Relaxed point defects in Cd2TiO4 (Fd-3m)

Each is one defect in a periodic cell, named by the atoms that it adds and removes. Nearby atoms may have rearranged, and its site needn't be the most stable one. Unless it was free, the lattice is the bulk crystal's, which may come from another functional.

F in place of one O atom (Cd52FO103Ti26, charge +1), loosely relaxed in r2SCAN:
182
Lattice="13.4865 0 -4.4955 4.4955 -13.4865 0 0 4.4955 -13.4865" pbc="T T T"
Ti 14.579 -7.874 -16.867
O 13.525 -8.936 -15.793
O 15.612 -6.796 -15.788
O 11.178 -2.31 -15.791
O 13.538 0.043 -15.797
O 11.292 -6.685 -15.667
O 13.42 -4.559 -15.674
Cd 15.728 -4.485 -15.73
Cd 13.485 -2.256 -15.736
O 8.931 -0.06 -15.668
Cd 11.236 -0.002 -15.736
Cd 8.986 2.246 -15.734
O 11.302 2.315 -15.673
Cd 6.73 4.493 -15.728
Ti 12.359 -5.621 -14.606
Ti 7.865 -1.124 -14.606
Ti 12.363 3.378 -14.615
O 15.799 -9.041 -13.559
Cd 6.714 -6.775 -13.604
O 13.436 2.317 -13.564
O 6.788 -9.037 -13.532
Cd 13.474 -8.985 -13.487
O 4.453 -6.699 -13.535
O 13.419 -6.683 -13.537
Cd 15.728 -6.737 -13.476
O 11.292 -4.556 -13.54
Cd 8.999 -4.488 -13.494
O 8.927 -2.193 -13.539
Cd 11.241 -2.241 -13.49
O 6.801 -0.059 -13.543
Cd 4.497 -0.014 -13.483
Cd 13.488 -0.002 -13.491
O 4.428 2.311 -13.539
Cd 6.741 2.252 -13.485
O 11.148 -8.917 -13.411
O 8.993 -6.788 -13.398
O 6.701 -4.496 -13.399
O 15.678 -4.438 -13.432
O 4.573 -2.34 -13.415
O 13.546 -2.31 -13.428
O 2.192 0.038 -13.434
O 11.18 0.067 -13.43
O 9.048 2.199 -13.431
Ti 10.086 -7.855 -12.351
Ti 5.634 -3.403 -12.353
Ti 14.616 -3.369 -12.367
Ti 1.118 1.092 -12.372
Ti 10.116 1.135 -12.37
Cd 6.713 -9.106 -11.272
O 8.994 -8.902 -11.284
Cd 4.381 -6.774 -11.274
O 11.156 -6.796 -11.293
O 4.585 -4.494 -11.285
O 13.562 -4.439 -11.297
O 6.693 -2.332 -11.295
O 9.048 0.079 -11.299
O 2.199 2.124 -11.294
O 11.183 2.199 -11.311
O 4.451 -9.035 -11.198
O 13.43 -9.046 -11.183
Cd 15.741 -8.987 -11.245
Cd 13.485 -6.746 -11.239
O 15.803 -6.685 -11.185
Cd 11.275 -4.482 -11.241
O 2.317 -2.193 -11.183
Cd 9.004 -2.211 -11.241
O 11.301 -2.183 -11.185
O 4.449 -0.069 -11.182
O 13.429 -0.054 -11.187
Cd 6.747 -0.002 -11.243
Cd 4.51 2.24 -11.235
O 6.8 2.317 -11.182
F 6.846 -6.643 -11.141
O 8.958 -4.531 -11.142
Ti 12.365 -10.109 -10.119
Ti 3.379 -1.128 -10.119
Ti 12.366 -1.117 -10.12
Ti 7.959 -5.53 -10.028
O 13.43 -11.171 -9.054
O 11.295 -9.042 -9.057
O 4.445 -2.195 -9.054
O 13.429 -2.184 -9.057
O 2.311 -0.067 -9.057
O 11.299 -0.055 -9.056
Cd 15.734 -11.236 -8.999
Cd 9.002 -8.996 -8.986
O 6.703 -8.9 -8.994
O 4.587 -6.786 -8.995
Cd 11.277 -6.743 -8.981
O 8.959 -6.643 -9.028
Cd 4.492 -4.488 -8.986
O 6.845 -4.53 -9.03
Cd 13.496 -4.492 -8.991
Cd 6.744 -2.212 -8.981
Cd 8.995 0.008 -8.99
Cd 2.256 2.241 -8.984
O 15.689 -8.932 -8.937
O 13.566 -6.801 -8.938
O 11.18 -4.434 -8.932
O 9.053 -2.308 -8.933
O 6.688 0.075 -8.938
O 4.552 2.19 -8.937
Ti 5.635 -7.852 -7.903
Ti 14.623 -7.872 -7.871
Ti 10.121 -3.366 -7.865
Ti 5.619 1.129 -7.867
O 11.178 -11.293 -6.808
Cd 4.494 -11.23 -6.761
O 4.572 -8.912 -6.84
O 13.554 -8.93 -6.806
O 6.694 -6.794 -6.833
O 15.688 -6.812 -6.804
O 9.052 -4.433 -6.805
O 2.195 -2.31 -6.809
O 11.186 -2.302 -6.801
Cd 2.249 -0.002 -6.755
O 4.556 0.061 -6.808
O 13.549 0.064 -6.816
O 6.801 -11.17 -6.692
Cd 13.485 -11.238 -6.749
O 15.801 -11.176 -6.682
O 8.932 -9.043 -6.694
Cd 11.246 -8.992 -6.743
Cd 9.006 -6.743 -6.71
O 11.304 -6.687 -6.683
O 4.446 -4.561 -6.692
O 13.433 -4.559 -6.686
Cd 6.745 -4.483 -6.709
Cd 13.49 -2.252 -6.75
Cd 4.495 -2.246 -6.739
O 6.798 -2.185 -6.681
O 8.928 -0.06 -6.682
Cd 11.235 0.003 -6.75
Ti 7.866 -10.108 -5.627
Ti 16.865 -10.117 -5.623
Ti 3.379 -5.621 -5.622
Ti 12.371 -5.623 -5.619
Ti 7.864 -1.121 -5.614
O 8.928 -11.176 -4.565
O 15.804 -9.066 -4.551
O 6.803 -9.039 -4.568
O 4.443 -6.685 -4.557
O 13.434 -6.689 -4.556
O 2.317 -4.556 -4.558
O 11.302 -4.559 -4.558
O 8.929 -2.188 -4.553
O 6.797 -0.058 -4.551
O 4.551 -11.295 -4.461
Cd 11.23 -11.237 -4.499
Cd 4.503 -8.989 -4.512
Cd 13.486 -8.993 -4.497
Cd 6.742 -6.741 -4.501
Cd 8.995 -4.493 -4.489
Cd 2.249 -2.251 -4.5
Cd 11.235 -2.252 -4.495
Cd 4.493 0.002 -4.499
Cd 13.462 -0.025 -4.523
O 2.188 0.052 -4.457
O 13.527 -11.299 -4.447
O 11.177 -8.93 -4.437
O 9.046 -6.799 -4.423
O 6.686 -4.439 -4.42
O 4.555 -2.308 -4.431
O 13.55 -2.318 -4.436
O 11.17 0.062 -4.434
Ti 5.614 -12.369 -3.406
Ti 10.117 -7.868 -3.369
Ti 5.616 -3.372 -3.363
O 6.693 -11.289 -2.375
Cd 9.002 -11.232 -2.257
Cd 6.75 -8.978 -2.259
O 9.047 -8.934 -2.308
Cd 2.251 -4.501 -2.252
O 4.554 -4.438 -2.298
O 6.676 -2.306 -2.299
O 4.447 -9.061 -2.187
Cd 4.5 -6.746 -2.246
O 6.801 -6.687 -2.181
O 2.311 -2.184 -2.183
O 4.422 -0.053 -2.181
Ti 3.37 -1.125 -1.12
Cd 2.257 -6.758 -0.005

F in place of one O atom (Cd52FO103Ti26, charge -1), relaxed in r2SCAN:
182
Lattice="13.4865 0 -4.4955 4.4955 -13.4865 0 0 4.4955 -13.4865" pbc="T T T"
Ti 14.622 -7.873 -16.855
O 13.551 -8.938 -15.788
O 15.713 -6.819 -15.806
Cd 15.762 -4.535 -15.765
O 11.182 -2.345 -15.78
O 13.543 0.054 -15.788
Cd 11.26 -8.991 -15.729
O 11.275 -6.684 -15.655
O 13.425 -4.57 -15.668
Cd 13.5 -2.263 -15.727
O 8.91 -0.1 -15.664
Cd 11.224 -0.061 -15.723
Cd 8.944 2.219 -15.727
O 17.688 -9.277 -15.589
O 11.185 2.186 -15.641
Ti 12.356 -5.626 -14.605
Ti 7.856 -1.163 -14.599
Ti 12.222 3.232 -14.504
O 2.376 4.201 -13.767
O 4.488 2.216 -13.553
O 15.702 -9.072 -13.478
Cd 13.436 -8.991 -13.471
Cd 15.766 -6.781 -13.526
O 13.43 -6.685 -13.55
O 11.282 -4.572 -13.535
Cd 11.227 -2.276 -13.481
Cd 2.241 -2.226 -13.472
O 8.925 -2.228 -13.536
O 6.806 -0.091 -13.532
Cd 4.498 -0.05 -13.474
Cd 13.476 -0.035 -13.471
Cd 6.741 2.232 -13.477
O 13.404 2.227 -13.467
Cd 4.537 -8.951 -13.43
O 11.136 -8.927 -13.409
Cd 6.602 -6.883 -13.402
O 8.974 -6.808 -13.385
O 6.682 -4.51 -13.381
Cd 8.964 -4.536 -13.448
O 15.683 -4.453 -13.443
O 4.561 -2.349 -13.41
O 13.537 -2.329 -13.43
O 11.147 0.029 -13.398
O 2.181 0.067 -13.42
O 9.025 2.175 -13.408
Ti 14.627 -3.387 -12.384
Ti 1.112 1.136 -12.356
Ti 10.07 -7.858 -12.342
Ti 5.628 -3.416 -12.34
Ti 10.09 1.112 -12.35
Cd 6.603 -8.918 -11.365
Cd 4.565 -6.882 -11.366
O 8.974 -8.898 -11.287
O 11.153 -6.794 -11.284
Cd 13.485 -6.748 -11.261
O 4.583 -4.509 -11.29
O 13.577 -4.443 -11.295
O 6.689 -2.332 -11.279
O 9.014 0.076 -11.268
O 2.162 2.228 -11.302
O 11.164 2.175 -11.3
Cd 4.442 2.28 -11.263
O 13.393 -9.049 -11.162
Cd 15.716 -8.992 -11.225
O 15.795 -6.692 -11.21
Cd 11.312 -4.478 -11.234
O 2.312 -2.211 -11.166
Cd 9.008 -2.183 -11.237
O 11.314 -2.175 -11.177
O 4.419 -0.057 -11.167
O 13.437 -0.068 -11.161
Cd 6.709 0.001 -11.232
O 6.756 2.312 -11.175
O 9.052 -4.441 -11.112
F 7.093 -6.383 -10.873
Ti 12.32 -10.115 -10.114
Ti 3.363 -1.131 -10.108
Ti 12.368 -1.121 -10.097
Ti 8.144 -5.342 -9.826
O 13.385 -11.18 -9.061
O 4.435 -2.203 -9.055
O 2.303 -0.06 -9.051
Cd 15.706 -11.246 -9.025
O 11.257 -9.051 -9.044
Cd 8.95 -8.964 -9.005
O 6.678 -8.902 -8.993
O 4.587 -6.805 -8.993
Cd 11.305 -6.752 -8.965
O 13.563 -6.788 -8.953
Cd 4.522 -4.524 -9.016
Cd 13.49 -4.484 -8.978
Cd 6.735 -2.173 -8.965
O 13.423 -2.196 -9.041
O 11.289 -0.067 -9.041
Cd 8.991 0.002 -8.965
Cd 2.204 2.276 -9.017
O 15.661 -8.926 -8.942
O 9.046 -6.628 -8.919
O 6.858 -4.434 -8.923
O 11.175 -4.418 -8.903
O 9.067 -2.314 -8.902
O 6.675 0.092 -8.927
O 4.525 2.197 -8.937
Ti 5.628 -7.858 -7.897
Ti 14.597 -7.87 -7.876
Ti 5.586 1.142 -7.872
Ti 10.153 -3.335 -7.814
O 11.14 -11.295 -6.787
O 15.667 -11.157 -6.782
O 4.558 -8.924 -6.83
O 13.512 -8.917 -6.821
O 6.693 -6.801 -6.815
O 15.663 -6.819 -6.806
O 9.065 -4.423 -6.795
O 2.191 -2.304 -6.829
Cd 4.487 -2.259 -6.76
O 11.213 -2.274 -6.758
O 13.537 0.048 -6.789
O 4.539 0.054 -6.814
Cd 4.497 -11.245 -6.709
O 6.804 -11.172 -6.691
Cd 13.421 -11.242 -6.747
O 8.915 -9.051 -6.685
Cd 11.209 -8.998 -6.741
Cd 9.009 -6.751 -6.658
O 11.309 -6.694 -6.657
O 4.435 -4.564 -6.709
O 13.421 -4.563 -6.679
Cd 6.735 -4.478 -6.665
O 6.789 -2.172 -6.662
Cd 13.525 -2.237 -6.717
O 8.928 -0.066 -6.678
Cd 2.242 0.015 -6.746
Cd 11.253 0.04 -6.716
Ti 16.716 -10.023 -5.745
Ti 7.863 -10.122 -5.612
Ti 3.37 -5.634 -5.646
Ti 12.364 -5.617 -5.601
Ti 7.868 -1.121 -5.605
O 15.711 -8.984 -4.566
O 4.438 -6.681 -4.573
O 2.305 -4.579 -4.584
O 6.806 -0.051 -4.551
O 8.92 -11.184 -4.542
Cd 11.225 -11.243 -4.468
O 6.802 -9.067 -4.538
Cd 4.495 -8.991 -4.529
Cd 13.451 -8.988 -4.494
Cd 6.737 -6.778 -4.483
O 13.419 -6.68 -4.534
O 11.289 -4.558 -4.547
Cd 9.003 -4.497 -4.479
Cd 2.245 -2.263 -4.546
O 4.57 -2.339 -4.456
O 8.924 -2.198 -4.549
Cd 4.499 -0.011 -4.521
O 4.55 -11.306 -4.415
O 13.54 -11.305 -4.425
O 11.157 -8.947 -4.43
O 9.041 -6.813 -4.392
O 6.701 -4.472 -4.408
O 13.534 -2.306 -4.431
Cd 11.25 -2.234 -4.445
O 11.179 0.049 -4.432
O 2.183 0.058 -4.426
Ti 5.618 -3.395 -3.374
Ti 5.613 -12.374 -3.344
Ti 10.098 -7.901 -3.342
O 6.668 -11.322 -2.254
O 4.417 -9 -2.262
O 9.034 -8.961 -2.286
Cd 2.242 -4.545 -2.264
O 4.561 -4.46 -2.308
O 2.327 -2.304 -2.298
O 6.67 -2.324 -2.31
O 4.502 -0.086 -2.26
Cd 8.951 -11.285 -2.206
Cd 6.708 -9.04 -2.202
Cd 4.495 -6.745 -2.25
O 6.795 -6.726 -2.172
Ti 3.465 -1.266 -1.254
O 4.201 -11.113 -0.277

One Ti vacancy (Cd24O48Ti11, charge -4), loosely relaxed in r2SCAN:
83
Lattice="8.991 4.4955 -4.4955 4.4955 -8.991 -4.4955 -4.4955 -4.4955 -8.991" pbc="T T T"
O 6.703 -6.803 -15.784
Cd 8.983 -6.741 -15.721
O 6.86 -9.067 -13.636
O 4.437 -6.633 -13.599
Cd 0.038 -13.459 -13.475
Cd 2.256 -11.224 -13.457
Cd 4.486 -9.013 -13.478
O 2.146 -8.884 -13.472
Cd 8.982 -4.51 -13.489
O 4.567 -2.33 -13.456
Cd 6.699 -6.783 -13.449
O 8.966 -6.844 -13.386
O 6.703 -4.448 -13.428
Ti 1.102 -7.87 -12.36
Ti 5.637 -3.377 -12.383
O 2.08 -11.403 -11.369
O 4.667 -8.836 -11.395
O 0.004 -8.897 -11.335
O 2.147 -6.759 -11.347
O 4.576 -4.444 -11.32
O 6.681 -2.304 -11.311
Cd 4.487 -6.753 -11.219
O 6.86 -6.596 -11.165
O -0.029 -4.53 -11.218
Cd 2.248 -4.514 -11.246
Cd -0.008 -2.252 -11.233
O 2.29 -2.242 -11.215
O 4.384 -0.172 -11.234
O 8.879 -4.502 -11.067
Ti -1.106 -5.607 -10.141
Ti 7.87 -5.593 -10.058
Ti 3.375 -1.182 -10.144
O -2.204 -4.596 -9.117
O 4.458 -2.232 -9.063
Cd 2.256 -6.773 -9.008
O 8.954 -6.674 -9.009
O -0.106 -6.627 -9.031
Cd 4.488 -4.503 -8.989
O 6.786 -4.521 -8.999
O 0.109 -2.356 -8.984
Cd 6.756 -2.246 -9.003
O 4.605 -6.752 -8.884
O 2.196 -4.471 -8.95
O 11.177 -4.425 -8.935
O 9.062 -2.281 -8.91
O 6.62 0.004 -8.89
O 2.077 -8.86 -8.826
Ti 1.128 -3.392 -7.87
Ti 10.132 -3.353 -7.862
Ti 5.596 1.131 -7.875
Ti 5.623 -7.866 -7.849
O 2.243 -2.36 -6.862
O 4.59 -8.897 -6.751
Cd 0.037 -6.757 -6.773
O 6.691 -6.787 -6.769
O 0.096 -4.491 -6.841
O 9.071 -4.416 -6.796
Cd 4.501 -2.243 -6.753
O 4.519 0.054 -6.799
Cd 2.265 -8.986 -6.738
Cd -2.229 -4.5 -6.749
O 4.467 -4.518 -6.711
Cd 6.744 -4.49 -6.726
O 6.787 -2.196 -6.705
Cd 2.251 -0.008 -6.738
O 6.62 2.146 -6.749
O 2.291 -6.619 -6.644
O 8.933 -0.107 -6.637
Ti 3.39 -5.595 -5.633
Ti 7.844 -1.117 -5.628
O 4.391 -6.707 -4.614
O 2.362 -4.596 -4.529
Cd -0.011 -4.478 -4.52
Cd 2.237 -2.233 -4.512
Cd 4.501 0.008 -4.502
O 6.787 -0.04 -4.549
Cd 6.756 2.257 -4.499
O 0.143 -2.389 -4.357
O 4.532 -2.296 -4.448
O 2.243 0.117 -4.385
Cd 2.216 -4.473 -2.271
Cd -0.012 -2.224 -2.271
O 2.361 -2.215 -2.149

One Ti vacancy (Cd24O48Ti11, charge -3, atomic moments summing to 0.9 μB), loosely relaxed in r2SCAN:
83
Lattice="8.991 4.4955 -4.4955 4.4955 -8.991 -4.4955 -4.4955 -4.4955 -8.991" pbc="T T T"
O 6.694 -6.805 -15.786
Cd 8.969 -6.737 -15.719
O 6.86 -9.062 -13.632
O 4.436 -6.631 -13.602
Cd 0.025 -13.463 -13.481
Cd 2.257 -11.219 -13.473
Cd 4.493 -9.006 -13.488
O 2.154 -8.896 -13.468
Cd 6.706 -6.779 -13.454
Cd 8.964 -4.512 -13.494
O 8.983 -6.836 -13.395
O 6.691 -4.446 -13.427
O 4.562 -2.325 -13.439
Ti 1.114 -7.872 -12.358
Ti 5.629 -3.38 -12.373
O 2.106 -11.385 -11.352
O 4.663 -8.839 -11.393
O 0.014 -8.901 -11.33
O 2.154 -6.763 -11.336
O 4.567 -4.444 -11.313
O 6.68 -2.307 -11.306
Cd 4.493 -6.743 -11.226
O 6.86 -6.601 -11.171
O -0.043 -4.541 -11.208
Cd 2.242 -4.509 -11.245
Cd 11.251 -4.494 -11.22
O 2.291 -2.232 -11.208
O 4.404 -0.144 -11.232
Cd 6.756 -0.02 -11.241
O 8.898 -4.504 -11.096
Ti -1.116 -5.61 -10.132
Ti 7.875 -5.587 -10.074
Ti 3.381 -1.167 -10.15
O -2.205 -4.58 -9.097
O 4.452 -2.222 -9.064
Cd 2.258 -6.759 -9.012
O 8.948 -6.672 -9.018
O -0.098 -6.641 -9.036
Cd 4.485 -4.498 -8.985
O 6.786 -4.528 -9.009
O 0.097 -2.35 -8.977
Cd 6.748 -2.25 -8.998
Cd 8.978 -0.016 -9.014
O 4.593 -6.758 -8.891
O 2.187 -4.462 -8.941
O 11.176 -4.43 -8.933
O 9.057 -2.298 -8.915
O 6.637 0.015 -8.899
O 2.096 -8.876 -8.844
Ti 5.618 -7.871 -7.858
Ti 1.122 -3.383 -7.865
Ti 10.125 -3.363 -7.86
Ti 5.603 1.132 -7.876
O 4.579 -8.907 -6.762
Cd 0.025 -6.751 -6.767
O 6.683 -6.795 -6.778
O 0.084 -4.481 -6.83
O 9.062 -4.424 -6.797
O 2.236 -2.353 -6.845
Cd 4.504 -2.243 -6.757
O 4.528 0.058 -6.803
O 6.637 2.155 -6.76
O 2.29 -6.636 -6.658
O 4.453 -4.527 -6.699
Cd 6.738 -4.491 -6.732
O 6.79 -2.194 -6.703
O 8.933 -0.089 -6.656
Cd 2.26 -0.001 -6.745
Cd 8.977 2.269 -6.733
Ti 3.379 -5.603 -5.629
Ti 7.847 -1.112 -5.634
O 4.399 -6.699 -4.601
O 6.79 -0.042 -4.552
O 2.345 -4.585 -4.53
Cd 2.278 -2.236 -4.508
Cd 4.504 0.012 -4.502
Cd 6.749 2.253 -4.495
O 0.166 -2.398 -4.351
O 4.55 -2.297 -4.448
O 2.236 0.1 -4.392
Cd 2.224 -4.484 -2.26
O 2.346 -2.214 -2.158
Cd 4.486 2.24 -2.247

One interstitial O atom (Cd24O49Ti12, charge -1, atomic moments summing to 0.9 μB), loosely relaxed in r2SCAN:
85
Lattice="8.991 4.4955 -4.4955 4.4955 -8.991 -4.4955 -4.4955 -4.4955 -8.991" pbc="T T T"
O 6.684 -6.793 -15.781
Cd 6.737 -4.496 -15.714
O 6.805 -9.063 -13.537
Cd 4.494 -8.987 -13.491
Cd 6.739 -6.76 -13.511
O 4.429 -6.678 -13.533
Cd 8.982 -4.512 -13.464
Cd 2.264 -11.221 -13.448
O 2.185 -8.912 -13.435
O 9.057 -6.815 -13.445
O 6.69 -4.446 -13.423
O 4.619 -2.314 -13.431
Ti 1.117 -7.854 -12.369
Ti 5.647 -3.385 -12.345
O 0.057 -8.922 -11.295
O 2.182 -6.796 -11.311
O 6.84 -6.658 -11.284
Cd 2.231 -4.5 -11.252
O 4.557 -4.436 -11.291
O 6.69 -2.292 -11.303
Cd -0.003 -11.237 -11.241
O 2.3 -11.188 -11.184
O 4.416 -9.052 -11.195
Cd 4.506 -6.744 -11.215
O -0.088 -4.532 -11.207
O 8.95 -4.547 -11.19
Cd 11.232 -4.507 -11.225
Cd 8.984 -2.274 -11.22
O 2.327 -2.197 -11.154
O 4.44 -0.067 -11.185
Ti 3.364 -10.123 -10.115
Ti -1.139 -5.61 -10.132
Ti 3.382 -1.131 -10.105
Ti 7.875 -5.639 -10.044
O 2.289 -9.083 -9.059
O -0.087 -6.673 -9.061
O 9.233 -6.556 -9.078
O 6.86 -4.393 -9.068
O 6.885 -6.874 -8.957
Cd 2.168 -6.754 -8.997
O -2.178 -4.551 -9.046
Cd 4.521 -4.53 -8.989
O 2.187 -4.442 -8.955
O 0.067 -2.308 -8.956
O 4.435 -2.199 -9.037
Cd 6.738 -2.19 -8.979
Cd 8.98 -0.012 -8.987
O 4.373 -6.85 -8.91
O 11.23 -4.38 -8.908
O 9.071 -2.285 -8.915
O 6.666 0.065 -8.936
Ti 5.62 -7.862 -7.939
Ti 1.123 -3.386 -7.892
Ti 10.127 -3.366 -7.867
Ti 5.616 1.134 -7.861
O 4.535 -8.941 -6.791
Cd 8.985 -6.718 -6.788
Cd -2.244 -4.498 -6.75
O 0.064 -4.451 -6.814
Cd 6.74 -4.496 -6.757
O 9.054 -4.426 -6.795
O 2.193 -2.332 -6.842
O 4.538 0.079 -6.785
O 6.716 2.173 -6.84
O 6.621 -6.813 -6.68
O 2.296 -6.681 -6.668
O 4.428 -4.547 -6.689
Cd 4.501 -2.23 -6.734
O 6.802 -2.18 -6.67
Cd 2.221 -0.012 -6.725
O 8.925 -0.044 -6.672
Ti 3.38 -5.635 -5.627
Ti 7.86 -1.117 -5.606
O -0.096 -2.242 -4.592
O 6.783 -0.071 -4.552
Cd 4.526 -8.966 -4.521
O 4.444 -6.664 -4.539
O 2.308 -4.597 -4.542
Cd 2.265 -2.369 -4.525
Cd 4.401 0.101 -4.502
Cd 6.891 2.24 -4.486
O 4.566 -2.28 -4.438
O 2.043 -0.213 -4.441
Cd 0.028 -2.212 -2.295
O 2.315 -2.212 -2.175

One interstitial Cd atom (Cd25O48Ti12, charge +2), loosely relaxed in r2SCAN:
85
Lattice="8.991 4.4955 -4.4955 4.4955 -8.991 -4.4955 -4.4955 -4.4955 -8.991" pbc="T T T"
O 6.661 -6.787 -15.757
Cd 4.561 -11.127 -15.668
Cd 8.953 -6.8 -15.694
Cd 0.008 -13.448 -13.464
Cd 2.223 -11.279 -13.539
O 2.211 -9.034 -13.458
Cd 4.482 -8.962 -13.488
O 6.813 -9.011 -13.527
O 4.533 -6.684 -13.511
Cd 6.782 -6.7 -13.416
O 6.675 -4.405 -13.419
O 4.593 -2.238 -13.436
O 9.03 -6.832 -13.307
Ti 5.625 -3.319 -12.365
Ti 1.133 -8.09 -12.328
O 2.098 -6.756 -11.467
O -0.05 -4.479 -11.508
Cd 6.611 -9.076 -11.309
O 4.606 -4.414 -11.266
O 8.879 -4.369 -11.277
O 6.676 -2.252 -11.291
O 2.264 -11.186 -11.189
O 0.065 -9.054 -11.222
O 4.342 -9.029 -11.21
Cd 4.474 -6.722 -11.237
Cd 11.146 -4.463 -11.213
Cd 2.333 -4.379 -11.172
O 2.318 -2.13 -11.177
O 4.45 -0.053 -11.168
O 6.851 -6.675 -11.005
Ti -1.114 -5.551 -10.261
Ti 7.811 -5.325 -10.165
Ti 3.318 -10.125 -10.113
Ti 3.378 -1.074 -10.098
O -0.088 -6.6 -9.181
O -2.149 -4.535 -9.151
O 2.274 -9.036 -9.06
Cd 2.161 -6.739 -9.063
Cd -0.021 -8.964 -9.002
O 4.409 -6.758 -8.964
O 9.03 -6.164 -9.048
Cd 4.46 -4.477 -8.989
O 6.731 -4.396 -9.025
O 4.413 -2.146 -9.032
Cd 8.942 0.001 -9.009
O 2.13 -4.426 -8.949
O 11.201 -4.354 -8.909
O 0.035 -2.3 -8.944
O 9.009 -2.295 -8.921
Cd 6.72 -2.153 -8.937
O 6.598 0.092 -8.831
Ti 1.074 -3.371 -7.879
Ti 10.102 -3.331 -7.858
Ti 5.353 -7.84 -7.826
Ti 5.556 1.108 -7.729
O 6.68 -6.859 -6.977
Cd -0.012 -6.628 -6.797
O -0.002 -4.392 -6.81
O 9.012 -4.365 -6.761
O 2.141 -2.324 -6.801
Cd 4.395 -2.32 -6.803
O 4.406 -8.923 -6.731
O 2.282 -6.65 -6.724
O 4.432 -4.586 -6.725
Cd -2.272 -4.47 -6.741
Cd 6.722 -4.475 -6.747
O 9.023 -0.032 -6.749
O 6.631 2.202 -6.746
Cd 8.961 2.266 -6.744
O 6.755 -2.089 -6.519
O 4.484 0.049 -6.478
Ti 8.071 -1.109 -5.65
Ti 3.339 -5.614 -5.631
O 4.432 -6.656 -4.573
O 2.245 -4.589 -4.574
O 4.417 -2.747 -4.451
Cd 2.157 -2.299 -4.52
O -0.146 -2.217 -4.547
Cd 5.378 -0.903 -4.47
O 1.722 -0.053 -4.455
O 7.207 0.093 -4.53
Cd 3.491 1.031 -4.536
Cd 6.789 2.346 -4.468
Cd 2.287 -4.48 -2.271
O 2.303 -2.155 -2.243

One interstitial Cd atom (Cd25O48Ti12, charge +1, atomic moments summing to 0.7 μB), loosely relaxed in r2SCAN:
85
Lattice="8.991 4.4955 -4.4955 4.4955 -8.991 -4.4955 -4.4955 -4.4955 -8.991" pbc="T T T"
Cd 8.963 -8.961 -17.952
O 6.656 -6.795 -15.78
Cd 4.537 -11.164 -15.681
Cd 8.96 -6.793 -15.718
O 6.803 -9.02 -13.556
Cd 2.228 -11.287 -13.539
O 2.233 -9.048 -13.454
Cd 4.494 -8.98 -13.493
O 4.548 -6.712 -13.519
O 9.035 -6.799 -13.372
Cd 6.788 -6.708 -13.435
O 6.656 -4.408 -13.421
O 4.56 -2.245 -13.435
Ti 5.597 -3.327 -12.369
Ti 1.165 -8.1 -12.312
O 2.116 -6.764 -11.438
Cd 6.644 -9.056 -11.321
O -0.053 -4.505 -11.27
O 4.585 -4.418 -11.264
O 8.88 -4.374 -11.28
O 6.656 -2.269 -11.295
O 2.285 -11.168 -11.183
O 0.063 -9.051 -11.216
O 4.364 -9.027 -11.214
Cd 4.474 -6.723 -11.237
Cd 11.143 -4.467 -11.211
Cd 2.303 -4.395 -11.163
O 2.306 -2.141 -11.196
O 4.444 -0.046 -11.169
O 6.835 -6.673 -11.034
Ti -1.138 -5.572 -10.168
Ti 7.779 -5.317 -10.178
Ti 3.348 -10.116 -10.108
Ti 3.368 -1.085 -10.119
O 2.292 -9.033 -9.057
O -0.093 -6.636 -9.109
O 8.973 -6.116 -9.051
O -2.198 -4.538 -9.085
Cd -0.021 -8.965 -9
Cd 2.155 -6.732 -9.046
O 4.396 -6.726 -8.955
Cd 4.448 -4.457 -8.986
O 6.707 -4.382 -9.028
O 4.404 -2.148 -9.048
O 2.141 -4.42 -8.926
O 11.186 -4.388 -8.912
O 0.043 -2.297 -8.934
O 9.01 -2.298 -8.92
Cd 6.714 -2.144 -8.939
O 6.644 0.098 -8.894
Ti 1.081 -3.365 -7.869
Ti 10.094 -3.353 -7.866
Ti 5.338 -7.812 -7.811
Ti 5.583 1.13 -7.81
O 6.67 -6.841 -6.948
Cd -0.019 -6.637 -6.767
O 0.004 -4.397 -6.812
O 9.012 -4.382 -6.766
O 2.145 -2.314 -6.788
Cd 4.413 -2.28 -6.796
O 9.032 -0.032 -6.761
O 6.636 2.201 -6.759
O 4.399 -8.917 -6.718
O 2.284 -6.644 -6.703
O 4.43 -4.565 -6.721
Cd -2.272 -4.47 -6.742
Cd 6.722 -4.473 -6.747
O 4.498 0.058 -6.709
Cd 8.966 2.269 -6.742
O 6.77 -2.106 -6.546
Ti 8.089 -1.136 -5.668
Ti 3.341 -5.592 -5.628
O 4.427 -6.646 -4.574
O 2.256 -4.554 -4.574
Cd 3.548 0.976 -4.564
Cd -0.019 -4.481 -4.521
O -0.114 -2.208 -4.544
Cd 2.213 -2.233 -4.498
O 1.665 0.009 -4.457
O 7.26 0.033 -4.529
Cd 6.729 2.282 -4.492
O 4.471 -2.793 -4.445
Cd 5.34 -0.863 -4.438
Cd 2.291 -4.475 -2.275
O 2.305 -2.152 -2.229
